Relaxed crystal structures

K2OsCOBr5 (Pnma), relaxed in r2SCAN+rVV10:
{"group": "Pnma", "cell": {"a": 13.99, "b": 10.605, "c": 7.234}, "sites": [["K", "8d", 0.1423, 0.001, 0.1715], ["Os", "4c", 0.1135, 0.25, 0.6854], ["C", "4c", 0.0185, 0.25, 0.513], ["O", "4c", 0.4637, 0.25, 0.1062], ["Br", "4c", 0.0041, 0.25, 0.9624], ["Br", "4c", 0.2323, 0.25, 0.4251], ["Br", "4c", 0.2586, 0.25, 0.9113], ["Br", "8d", 0.1141, 0.014, 0.6942]]}

Mn4CBr4 (I-4), relaxed in r2SCAN+rVV10:
{"group": "I-4", "cell": {"a": 8.743, "c": 5.641}, "sites": [["C", "2a", 0, 0, 0], ["Mn", "8g", 0.1587, 0.0804, 0.208], ["Br", "8g", 0.4008, 0.1938, -0.0023]]}

MnBr2 (I-42d), relaxed in r2SCAN+rVV10:
{"group": "I-42d", "cell": {"a": 5.693, "c": 11.191}, "sites": [["Mn", "4a", 0, 0, 0], ["Br", "8d", 0.2623, 0.25, 0.125]]}

CoCO2Br2 (I-42d), relaxed in r2SCAN+rVV10:
{"group": "I-42d", "cell": {"a": 7.252, "c": 10.237}, "sites": [["Co", "4a", 0, 0, 0], ["Br", "8d", 0.1269, 0.25, 0.125], ["C", "4b", 0, 0, 0.5], ["O", "8c", 0, 0, 0.3866]]}

Cu2(CO3)Br2 (C2), relaxed in r2SCAN+rVV10:
{"group": "C2", "cell": {"a": 5.911, "b": 4.595, "c": 9.222, "beta": 96.47}, "sites": [["C", "2a", 0, 0, 0], ["O", "2a", 0, 0.2816, 0], ["O", "4c", 0.1118, 0.8578, 0.1033], ["Cu", "4c", 0.9158, 0.4752, 0.1864], ["Br", "4c", 0.2555, 0.3291, 0.3428]]}

Co2(CO3)Br2 (C2), relaxed in r2SCAN+rVV10:
{"group": "C2", "cell": {"a": 5.838, "b": 4.567, "c": 9.74, "beta": 97.76}, "sites": [["C", "2a", 0, 0, 0], ["O", "2a", 0, 0.2782, 0], ["O", "4c", 0.1071, 0.8529, 0.1027], ["Co", "4c", 0.9227, 0.5262, 0.1854], ["Br", "4c", 0.2421, 0.3338, 0.3435]]}

Cu2(CO3)Br2 (P2/c), relaxed in r2SCAN+rVV10:
{"group": "P2/c", "cell": {"a": 9.675, "b": 4.479, "c": 5.749, "beta": 87.37}, "sites": [["C", "2e", 0, 0.2487, 0.25], ["O", "2e", 0, 0.529, 0.25], ["O", "4g", 0.1019, 0.0989, 0.3325], ["Cu", "4g", 0.1887, 0.7559, 0.1184], ["Br", "4g", 0.3276, 0.6612, 0.4392]]}

Cu2(CO3)Br2 (C2), relaxed in HSE06:
{"group": "C2", "cell": {"a": 5.998, "b": 4.684, "c": 10.226, "beta": 96.87}, "sites": [["C", "2a", 0, 0, 0], ["O", "2a", 0, 0.2754, 0], ["O", "4c", 0.1148, 0.8611, 0.091], ["Cu", "4c", 0.915, 0.4695, 0.1682], ["Br", "4c", 0.2538, 0.3201, 0.3094]]}

Gd3CBr3 (I4132), relaxed in r2SCAN+rVV10:
{"group": "I4_132", "cell": {"a": 11.038}, "sites": [["C", "8a", 0.125, 0.125, 0.125], ["Gd", "24g", 0.125, 0.1039, 0.3539], ["Br", "24h", 0.125, 0.386, 0.864]]}

CaGd2CBr3 (I4122), relaxed in r2SCAN+rVV10:
{"group": "I4_122", "cell": {"a": 11.16, "c": 11.059}, "sites": [["C", "8e", 0.1339, 0.8661, 0], ["Ca", "8d", 0.1056, 0.1056, 0], ["Gd", "16g", 0.1289, 0.8548, 0.2256], ["Br", "16g", 0.1266, 0.131, 0.7411], ["Br", "8e", 0.3868, 0.6132, 0]]}

Gd3CTeBr2 (I4122), relaxed in r2SCAN+rVV10:
{"group": "I4_122", "cell": {"a": 11.278, "c": 11.3}, "sites": [["C", "8e", 0.1199, 0.8801, 0], ["Gd", "8d", 0.1023, 0.1023, 0], ["Gd", "16g", 0.1247, 0.8506, 0.2325], ["Br", "16g", 0.1279, 0.1351, 0.7487], ["Te", "8e", 0.3885, 0.6115, 0]]}
